Relaxed structures from a DFT study of As on Al's site in AlAs (F-43m)

They can include metastable forms, forms that only their symmetry keeps from distorting, and reference structures, such as a clean host or a free molecule. Many lattices were held, and may come from another functional. Learned potentials proposed many of the starting structures, and made any amorphous part.

A supercell with the defect (107 Al and 109 As atoms), relaxed in r2SCAN:
216
Lattice="0 0 17.0359 0 17.0361 0 -17.0361 0 0" pbc="T T T"
Al -11.356 0.001 -0.001
Al -5.683 -0.001 0.001
Al -8.518 2.841 0
Al -2.858 2.858 0.013
Al -11.346 5.689 0
Al -5.685 5.685 0
Al 0.001 5.683 0
Al -14.195 8.518 0
Al -8.517 8.517 0
Al -2.841 8.518 0
Al -11.348 11.348 0
Al -5.689 11.346 0
Al -0.001 11.355 -0.001
Al -14.178 14.178 -0.001
Al -8.519 14.195 0
As -17.028 17.03 0.009
As -9.936 1.42 1.419
As -4.266 1.42 1.422
As -12.759 4.276 1.423
As -7.1 4.262 1.42
As -1.42 4.265 1.422
As -15.616 7.101 1.42
As -9.932 7.105 1.422
As -4.262 7.1 1.42
As -12.777 9.938 1.42
As -7.105 9.932 1.422
As -1.42 9.936 1.418
As -15.618 12.779 1.418
As -9.938 12.777 1.42
As -4.276 12.759 1.423
As -12.779 15.618 1.418
As -7.101 15.616 1.42
As -15.532 1.521 1.504
As -1.52 15.534 1.502
Al -8.518 0 2.841
Al -11.354 2.841 2.841
Al -5.683 2.841 2.842
Al -14.195 5.682 2.841
Al -8.518 5.68 2.842
Al -2.841 5.683 2.842
Al -11.358 8.519 2.841
Al -5.68 8.518 2.842
Al 0 8.519 2.841
Al -14.197 11.358 2.839
Al -8.519 11.358 2.841
Al -2.841 11.354 2.84
Al -11.357 14.197 2.839
Al -5.682 14.195 2.841
Al -14.177 0.001 2.859
Al -2.868 0.006 2.865
Al -0.006 2.868 2.866
Al -0.001 14.178 2.859
As -12.762 1.423 4.274
As -7.1 1.42 4.262
As -1.422 1.421 4.261
As -15.613 4.277 4.277
As -9.938 4.26 4.261
As -4.26 4.26 4.26
As -12.776 7.098 4.26
As -7.098 7.098 4.261
As -1.42 7.1 4.262
As -15.616 9.938 4.259
As -9.938 9.938 4.26
As -4.26 9.938 4.26
As -12.778 12.778 4.258
As -7.098 12.776 4.26
As -1.423 12.762 4.274
As -15.618 15.618 4.257
As -9.938 15.616 4.259
As -4.276 15.613 4.276
Al -11.348 0 5.688
Al -5.689 0 5.69
Al -0.001 0.001 5.68
Al -14.195 2.841 5.682
Al -8.518 2.841 5.68
Al -2.841 2.841 5.682
Al -11.356 5.68 5.68
Al -5.679 5.679 5.681
Al 0 5.69 5.69
Al -14.195 8.519 5.678
Al -8.518 8.518 5.68
Al -2.841 8.518 5.68
Al 0 11.348 5.688
Al -11.358 11.358 5.679
Al -5.68 11.356 5.68
Al -14.198 14.197 5.679
Al -8.519 14.195 5.678
Al -2.841 14.195 5.682
As -15.617 1.42 7.1
As -9.932 1.422 7.104
As -4.262 1.421 7.1
As -12.775 4.26 7.098
As -7.098 4.26 7.099
As -1.421 4.261 7.1
As -15.614 7.105 7.104
As -9.937 7.1 7.1
As -4.26 7.098 7.099
As -12.776 9.938 7.098
As -7.1 9.937 7.1
As -1.422 9.932 7.104
As -15.616 12.777 7.098
As -9.938 12.776 7.098
As -4.26 12.775 7.098
As -12.777 15.616 7.098
As -7.105 15.614 7.104
As -1.42 15.618 7.099
Al -14.195 0 8.518
Al -8.517 0 8.519
Al -2.841 0 8.518
Al -11.356 2.841 8.518
Al -5.678 2.841 8.52
Al 0 2.841 8.518
Al -14.194 5.68 8.518
Al -8.517 5.679 8.519
Al -2.841 5.678 8.52
Al -11.357 8.518 8.518
Al -5.679 8.518 8.518
Al 0 8.517 8.519
Al -14.195 11.358 8.518
Al -8.518 11.357 8.518
Al -2.841 11.356 8.518
Al -11.358 14.195 8.517
Al -5.68 14.194 8.518
Al 0 14.196 8.518
As -12.774 1.421 9.936
As -7.101 1.422 9.935
As -1.419 1.419 9.935
As -15.616 4.262 9.936
As -9.937 4.26 9.938
As -4.259 4.259 9.94
As -12.775 7.098 9.938
As -7.099 7.099 9.937
As -1.421 7.101 9.935
As -15.614 9.932 9.931
As -9.936 9.937 9.936
As -4.26 9.937 9.938
As -12.776 12.776 9.938
As -7.098 12.775 9.938
As -1.42 12.774 9.936
As -15.616 15.616 9.935
As -9.932 15.614 9.931
As -4.262 15.616 9.936
Al -11.346 0 11.347
Al 0 11.346 11.347
Al -5.685 0 11.351
Al 0.001 -0.001 11.353
Al -14.194 2.842 11.353
Al -8.516 2.841 11.358
Al -2.838 2.838 11.357
Al -11.356 5.679 11.357
Al -5.679 5.679 11.357
Al 0.001 5.685 11.351
Al -14.194 8.519 11.356
Al -8.517 8.518 11.357
Al -2.841 8.516 11.358
Al -11.356 11.356 11.356
Al -5.679 11.356 11.357
Al -14.195 14.195 11.355
Al -8.519 14.194 11.356
Al -2.842 14.194 11.353
As -15.614 1.42 12.771
As -9.936 1.421 12.775
As -4.267 1.42 12.769
As -12.776 4.26 12.776
As -7.096 4.259 12.777
As -1.42 4.267 12.769
As -15.616 7.1 12.774
As -9.937 7.098 12.776
As -4.259 7.096 12.777
As -12.775 9.938 12.776
As -7.098 9.937 12.776
As -1.421 9.936 12.774
As -15.612 12.758 12.76
As -9.938 12.775 12.776
As -4.26 12.776 12.776
As -12.76 15.613 12.76
As -7.1 15.616 12.774
As -1.42 15.614 12.771
Al -14.171 0.005 14.169
Al -8.518 0 14.195
Al -11.354 2.841 14.195
Al -5.679 2.838 14.197
Al -17.024 2.856 14.18
Al -14.194 5.684 14.194
Al -8.516 5.678 14.195
Al -2.838 5.679 14.198
Al -11.356 8.518 14.195
Al -5.678 8.516 14.195
Al 0 8.518 14.195
Al -14.195 11.354 14.196
Al -8.518 11.356 14.195
Al -2.841 11.353 14.195
Al -11.354 14.195 14.195
Al -5.683 14.194 14.195
Al -0.006 14.169 14.168
Al -2.856 17.023 14.18
As -1.491 1.49 15.547
As -15.535 15.533 15.516
As -12.776 1.421 15.614
As -7.101 1.42 15.617
As -15.613 4.265 15.615
As -9.936 4.261 15.615
As -4.268 4.268 15.615
As -12.774 7.1 15.616
As -7.101 7.101 15.614
As -1.419 7.101 15.616
As -15.617 9.936 15.616
As -9.932 9.932 15.614
As -4.262 9.936 15.615
As -12.762 12.762 15.613
As -7.1 12.774 15.616
As -1.422 12.774 15.614
As -9.936 15.617 15.616
As -4.265 15.614 15.616
Al -14.17 2.868 17.03
Al -2.867 14.17 17.03
